Relaxed crystal structures

Zr5Sn3H (P63/mcm), relaxed in r2SCAN:
{"group": "P6_3/mcm", "cell": {"a": 8.502, "c": 5.861}, "sites": [["Zr", "4d", "1/3", "2/3", 0], ["Zr", "6g", 0.244, 0, 0.25], ["Sn", "6g", 0.6079, 0, 0.25], ["H", "2a", 0, 0, 0.25]]}

ZrGa (Pnma), relaxed in r2SCAN:
{"group": "Pnma", "cell": {"a": 7.376, "b": 3.809, "c": 5.475}, "sites": [["Zr", "4c", 0.1785, 0.25, 0.1225], ["Ga", "4c", 0.0409, 0.25, 0.6408]]}
